Relaxed structures: I4/mmm TiAl3(001) on Cmc21 HfGeTe4(010)

3 cells of TiAl3(001) on 1 of HfGeTe4(010), with [100] along [100]; the film is strained by +4.3% and −3.6% in the plane and +0.5% along its normal. The learned potential PET-MAD placed the film on the substrate, for up to three pairs of terminations. DFT then relaxed up to 6 Å on each side of the interface, with the rest of the substrate held and the rest of the film rigid, and the same atoms of each slab alone.

The interface (27 Al, 6 Ge, 6 Hf, 24 Te and 9 Ti atoms), relaxed in r2SCAN+rVV10:
72
Lattice="3.9803 0 0 0 11.0356 0 0 0 50.4" pbc="T T F"
Te 0.003 10.693 7.412
Te 0.002 2.099 8.658
Te 1.984 8.017 9
Hf 1.988 0.031 9.539
Te 1.99 4.679 10.665
Ge 3.978 7.636 10.764
Ge 1.988 2.111 11.442
Te 3.98 10.209 11.546
Hf 0 5.528 12.666
Te 0 2.525 13.19
Te 1.99 7.589 13.498
Te 1.99 5.193 14.832
Te 1.99 10.711 15.449
Te 1.99 2.071 16.783
Te 0 8.043 17.091
Hf 0 0.01 17.614
Te 0 4.68 18.763
Ge 1.99 7.607 18.837
Ge 0 2.09 19.541
Te 1.99 10.198 19.615
Hf 1.99 5.528 20.764
Te 1.99 2.525 21.287
Te 0 7.589 21.595
Te 0 5.193 22.929
Te 0 10.711 23.546
Te 0 2.071 24.88
Te 1.99 8.043 25.189
Hf 1.99 0.032 25.669
Ge 0 7.59 26.93
Te 1.989 4.665 27.238
Te 0 10.164 27.572
Ge 1.989 1.926 27.879
Hf 3.979 5.983 29.243
Te 3.979 1.433 29.817
Te 1.989 8.1 30.009
Te 1.989 4.343 30.478
Ti 3.979 8.084 32.224
Ti 3.979 0.775 32.363
Ti 3.979 4.501 32.438
Al 1.989 10.004 32.374
Al 1.989 6.321 32.515
Al 1.989 2.545 32.66
Al 3.979 6.327 34.541
Al 1.989 8.157 34.518
Al 3.979 9.945 34.486
Al 1.989 0.715 34.574
Al 3.979 2.611 34.562
Al 1.989 4.485 34.572
Ti 1.989 6.313 36.647
Al 3.979 0.757 36.687
Ti 1.989 2.611 36.655
Al 3.979 4.466 36.669
Al 3.979 8.143 36.665
Ti 1.989 9.959 36.654
Al 1.989 0.778 38.767
Al 3.978 2.615 38.799
Al 1.989 4.457 38.767
Al 3.978 6.293 38.799
Al 1.989 8.135 38.767
Al 3.978 9.972 38.799
Ti 0.001 0.775 40.939
Al 1.989 2.615 40.874
Ti 0.001 4.454 40.939
Al 1.989 6.294 40.874
Ti 0.001 8.132 40.939
Al 1.989 9.972 40.874
Al 1.988 0.778 42.99
Al 0.001 2.616 42.99
Al 1.988 4.457 42.99
Al 0.001 6.295 42.99
Al 1.988 8.135 42.99
Al 0.001 9.973 42.99

The strained slab of I4/mmm TiAl3(001) alone (27 Al and 9 Ti atoms), relaxed in r2SCAN+rVV10:
36
Lattice="3.9803 0 0 0 11.0356 0 0 0 24" pbc="T T F"
Ti 3.977 0.77 6.749
Al 1.986 2.609 6.672
Ti 3.977 4.448 6.748
Al 1.986 6.288 6.672
Ti 3.977 8.128 6.749
Al 1.986 9.967 6.673
Al 3.977 2.61 8.839
Al 3.977 6.288 8.838
Al 3.977 9.967 8.839
Al 1.986 0.771 8.853
Al 1.986 4.449 8.852
Al 1.986 8.128 8.853
Al 3.977 0.771 10.973
Ti 1.987 2.61 11.009
Al 3.977 4.449 10.973
Ti 1.987 6.289 11.009
Al 3.977 8.128 10.973
Ti 1.987 9.967 11.01
Al 1.986 0.772 13.113
Al 3.976 2.609 13.144
Al 1.986 4.451 13.113
Al 3.976 6.288 13.144
Al 1.986 8.13 13.113
Al 3.976 9.966 13.144
Al 1.987 2.61 15.219
Al 1.987 6.288 15.219
Al 1.987 9.967 15.219
Ti 3.978 0.769 15.284
Ti 3.978 4.448 15.284
Ti 3.978 8.126 15.284
Al 1.986 0.773 17.335
Al 3.979 2.61 17.335
Al 1.986 4.451 17.335
Al 3.979 6.289 17.335
Al 1.986 8.13 17.335
Al 3.979 9.967 17.335

The interface (27 Al, 6 Ge, 6 Hf, 24 Te and 9 Ti atoms), relaxed in r2SCAN+rVV10:
72
Lattice="3.9803 0 0 0 11.0356 0 0 0 50.4" pbc="T T F"
Te 0.003 10.693 7.061
Te 0.002 2.099 8.307
Te 1.984 8.017 8.649
Hf 1.988 0.031 9.188
Te 1.99 4.679 10.314
Ge 3.978 7.636 10.413
Ge 1.988 2.111 11.091
Te 3.98 10.209 11.196
Hf 0 5.528 12.316
Te 0 2.525 12.839
Te 1.99 7.589 13.147
Te 1.99 5.193 14.481
Te 1.99 10.711 15.098
Te 1.99 2.071 16.432
Te 0 8.043 16.74
Hf 0 0.01 17.264
Te 0 4.68 18.413
Ge 1.99 7.607 18.487
Ge 0 2.09 19.19
Te 1.99 10.198 19.264
Hf 1.99 5.528 20.413
Te 1.99 2.525 20.936
Te 0 7.589 21.244
Te 0 5.193 22.578
Te 0 10.711 23.196
Te 0 2.071 24.53
Te 1.99 8.043 24.838
Hf 1.991 11.021 25.344
Te 1.992 4.689 26.551
Ge 0.001 7.631 26.627
Ge 1.997 2.075 27.231
Te 3.98 10.21 27.341
Hf 0.002 5.509 28.552
Te 0.009 2.417 29.012
Te 1.982 7.559 29.179
Te 2.018 4.636 30.834
Al 0.046 0.993 32.746
Al 2.033 6.726 32.743
Al 0.044 8.5 32.748
Al 2.036 2.734 32.784
Al 2.036 10.275 32.751
Al 0.042 4.749 32.887
Ti 0.045 2.874 34.722
Ti 0.044 6.623 34.706
Al 2.034 4.75 34.846
Ti 0.046 10.264 34.798
Al 2.036 1.026 34.915
Al 2.035 8.461 34.893
Al 0.045 1.068 36.913
Al 2.035 2.913 36.926
Al 0.045 4.746 36.886
Al 2.035 6.582 36.923
Al 0.045 8.422 36.91
Al 2.035 10.258 36.948
Ti 2.036 1.067 39.027
Ti 2.036 4.745 39.027
Ti 2.036 8.424 39.027
Al 0.044 2.906 39.091
Al 0.044 6.584 39.091
Al 0.044 10.263 39.091
Al 0.044 1.065 41.244
Al 2.034 2.906 41.222
Al 0.044 4.743 41.244
Al 2.034 6.585 41.222
Al 0.044 8.422 41.244
Al 2.034 10.264 41.222
Ti 0.042 2.901 43.286
Ti 0.042 6.579 43.286
Ti 0.042 10.258 43.286
Al 2.033 1.063 43.389
Al 2.033 4.741 43.389
Al 2.033 8.42 43.389

The strained slab of I4/mmm TiAl3(001) alone (27 Al and 9 Ti atoms), relaxed in r2SCAN+rVV10:
36
Lattice="3.9803 0 0 0 11.0356 0 0 0 24" pbc="T T F"
Al 0.049 1.057 6.693
Al 2.038 2.896 6.69
Al 0.049 4.735 6.693
Al 2.038 6.575 6.69
Al 0.049 8.414 6.693
Al 2.038 10.253 6.69
Ti 0.048 2.896 8.694
Ti 0.048 6.575 8.694
Ti 0.048 10.253 8.694
Al 2.038 1.057 8.801
Al 2.038 4.736 8.801
Al 2.038 8.414 8.801
Al 0.047 1.057 10.846
Al 0.047 4.735 10.846
Al 0.047 8.414 10.846
Al 2.038 2.896 10.875
Al 2.038 6.574 10.875
Al 2.038 10.253 10.875
Ti 2.038 1.057 12.973
Al 0.046 2.896 13.037
Ti 2.038 4.735 12.973
Al 0.046 6.574 13.037
Ti 2.038 8.414 12.973
Al 0.046 10.253 13.037
Al 0.046 1.054 15.191
Al 2.036 2.896 15.168
Al 0.046 4.733 15.191
Al 2.036 6.575 15.168
Al 0.046 8.412 15.191
Al 2.036 10.253 15.168
Ti 0.044 2.89 17.233
Ti 0.044 6.569 17.233
Ti 0.044 10.248 17.233
Al 2.034 1.053 17.335
Al 2.034 4.731 17.335
Al 2.034 8.41 17.335
